Relaxed structures from a DFT study of the 180° domain wall on (10-10) in wurtzite Al0.926Mg0.037Hf0.037N

They can include metastable forms and reference structures, such as a clean host or a free molecule. Learned potentials proposed many of the starting structures, and made any amorphous part.

The alloy with the wall at one place (100 Al, 4 Hf, 4 Mg and 108 N atoms), relaxed in r2SCAN+rVV10:
216
Lattice="9.9869 0 0 0 9.394 0 0.0403 1.5532 24.4652" pbc="T T T"
N 7.755 5.383 0.948
N 2.739 8.5 0.938
N 7.605 8.521 0.926
N 2.748 2.273 0.957
Al 4.676 2.264 0.962
N 7.733 2.261 0.969
Al 9.658 2.253 0.978
Al 4.71 5.383 0.988
Al 9.673 5.395 0.993
Al 4.71 8.518 0.954
Mg 9.718 8.52 0.959
N 2.767 5.39 1.074
Al 2.155 0.675 1.789
N 5.244 0.715 1.814
Al 7.143 0.68 1.808
Al 2.136 3.813 1.836
N 5.275 3.821 1.833
Al 7.17 3.821 1.822
N 5.251 6.933 1.828
Al 7.159 6.968 1.817
N 0.312 0.807 1.916
N 0.255 3.82 1.851
N 0.313 6.847 1.914
Al 2.156 6.976 1.897
N 2.813 0.569 3.583
Al 4.726 0.639 3.615
N 7.726 0.703 3.635
Al 9.613 0.679 3.63
N 7.719 3.823 3.646
Al 9.613 3.847 3.648
N 2.803 3.915 3.606
Al 4.72 3.857 3.639
N 7.762 6.939 3.632
Al 9.654 6.937 3.648
Al 4.683 6.963 3.644
N 2.777 6.96 3.677
N 5.317 8.504 4.424
Al 7.142 2.25 4.546
Al 7.166 5.404 4.549
N 0.238 8.523 4.537
Al 7.169 8.508 4.53
Hf 2.231 2.231 4.569
N 0.185 2.266 4.582
N 5.185 2.255 4.554
N 0.264 5.371 4.571
Al 2.165 5.434 4.557
N 5.265 5.394 4.552
Al 2.148 8.476 4.569
N 2.757 5.382 6.349
N 7.766 5.383 6.345
Al 4.726 2.256 6.423
N 7.727 2.265 6.352
Al 9.611 2.264 6.402
Al 4.679 5.394 6.366
Al 9.655 5.386 6.364
N 2.624 8.534 6.363
Mg 4.69 8.517 6.351
N 7.752 8.519 6.353
Al 9.666 8.518 6.356
N 2.8 2.256 6.514
Al 7.155 3.838 7.247
Al 2.158 6.959 7.241
N 0.242 0.708 7.276
Al 2.151 0.653 7.315
Al 7.158 0.687 7.265
N 5.305 0.781 7.337
N 0.266 3.822 7.27
N 5.261 3.837 7.261
Al 2.167 3.864 7.298
N 5.301 6.846 7.315
N 0.249 6.942 7.263
Al 7.159 6.945 7.254
N 7.755 3.827 9.046
N 2.764 6.938 9.039
Al 4.683 6.935 9.046
N 2.756 0.685 9.111
Al 4.682 0.7 9.068
N 7.768 0.692 9.073
Al 9.656 0.692 9.073
Al 4.68 3.838 9.058
Al 9.654 3.834 9.064
N 2.77 3.851 9.067
Al 9.658 6.948 9.056
N 7.767 6.955 9.065
Al 2.169 2.294 9.915
Al 7.158 2.263 9.932
Al 7.16 5.391 9.943
Al 2.172 8.476 9.918
Al 7.166 8.517 9.944
N 0.267 2.266 9.968
N 5.261 2.274 9.963
N 0.273 5.388 9.963
Al 2.176 5.4 9.961
N 5.257 5.383 9.983
N 0.268 8.516 9.967
N 5.267 8.513 9.951
Al 4.726 2.307 11.748
N 7.723 2.272 11.738
Al 9.613 2.288 11.749
N 2.808 2.382 11.702
N 7.763 5.38 11.727
N 2.817 8.395 11.703
Al 4.736 8.473 11.745
N 2.769 5.388 11.762
Al 4.679 5.391 11.771
Al 9.656 5.393 11.758
N 7.723 8.521 11.764
Al 9.617 8.491 11.751
N 0.278 6.958 12.649
N 0.26 3.821 12.664
N 5.273 3.838 12.673
Al 7.173 3.845 12.652
Al 2.158 3.876 12.662
Al 2.167 6.903 12.666
N 5.27 6.939 12.676
Al 7.174 6.922 12.659
N 0.198 10.088 12.652
Hf 2.237 10.085 12.652
N 5.186 10.09 12.66
Al 7.151 10.104 12.656
N 7.768 3.836 14.447
N 7.818 6.832 14.385
N 7.769 10.206 14.41
N 2.77 3.827 14.455
Al 4.668 3.841 14.467
Al 9.654 3.827 14.484
N 2.757 6.941 14.46
Al 9.662 6.935 14.469
Al 4.669 6.952 14.493
Al 4.705 10.077 14.522
Al 9.621 10.105 14.512
N 2.794 10.1 14.594
N 5.221 2.277 15.336
Al 7.141 2.305 15.282
N 0.275 5.378 15.342
N 5.255 5.377 15.336
Al 7.186 5.389 15.329
N 0.268 8.523 15.342
Mg 7.209 8.487 15.295
N 0.285 2.268 15.356
Al 2.204 2.298 15.383
Al 2.186 5.385 15.353
Al 2.23 8.487 15.397
N 5.124 8.516 15.363
Al 0.402 2.283 17.244
N 2.32 2.268 17.248
Al 5.296 2.3 17.22
N 7.226 2.382 17.164
Al 0.354 5.38 17.231
N 2.265 5.372 17.237
Al 5.346 5.401 17.23
N 7.28 5.391 17.229
Al 0.385 8.49 17.237
Al 5.3 8.466 17.212
N 7.21 8.41 17.312
N 2.286 8.518 17.267
N 4.703 6.929 18.007
Al 2.879 3.837 18.116
N 4.764 3.837 18.129
N 9.752 3.817 18.111
Al 7.856 3.873 18.114
Al 2.869 6.93 18.111
N 9.779 6.942 18.104
Al 2.899 10.087 18.107
N 4.829 10.095 18.127
Hf 7.781 10.095 18.145
N 9.835 10.088 18.114
Al 7.872 6.902 18.153
Al 0.372 3.814 19.919
N 2.264 3.799 19.898
N 7.278 3.802 19.929
Al 0.357 6.935 19.928
N 2.28 6.938 19.945
Mg 5.35 6.942 19.933
N 2.295 10.106 19.899
Al 5.361 3.816 19.952
N 7.403 6.93 19.955
Al 0.41 10.09 19.958
Al 5.311 10.085 20.004
N 7.228 10.082 20.104
Al 2.874 2.265 20.824
N 4.766 2.266 20.849
N 9.772 2.263 20.812
Al 2.888 5.335 20.786
Al 7.869 5.377 20.833
N 9.776 5.359 20.826
Al 2.881 8.546 20.782
N 9.777 8.518 20.795
Al 7.869 2.281 20.898
N 4.742 5.271 20.91
Al 7.87 8.465 20.877
N 4.727 8.603 20.916
Al 0.369 2.246 22.639
N 2.275 2.254 22.633
N 2.223 5.237 22.575
Al 0.329 5.317 22.622
Al 5.393 5.347 22.642
Al 0.32 8.575 22.601
N 2.218 8.653 22.561
Al 5.372 2.255 22.659
N 7.255 2.271 22.672
N 7.3 5.378 22.664
Al 5.39 8.537 22.65
N 7.287 8.483 22.677
N 9.728 10.098 23.4
Al 2.885 3.766 23.522
N 4.799 3.812 23.55
N 9.773 3.797 23.539
N 4.798 6.938 23.537
Al 7.893 6.938 23.537
N 9.905 6.943 23.53
Hf 2.718 6.952 23.522
Al 2.879 10.124 23.515
N 4.793 10.086 23.535
Al 7.855 10.085 23.543
Al 7.854 3.807 23.554
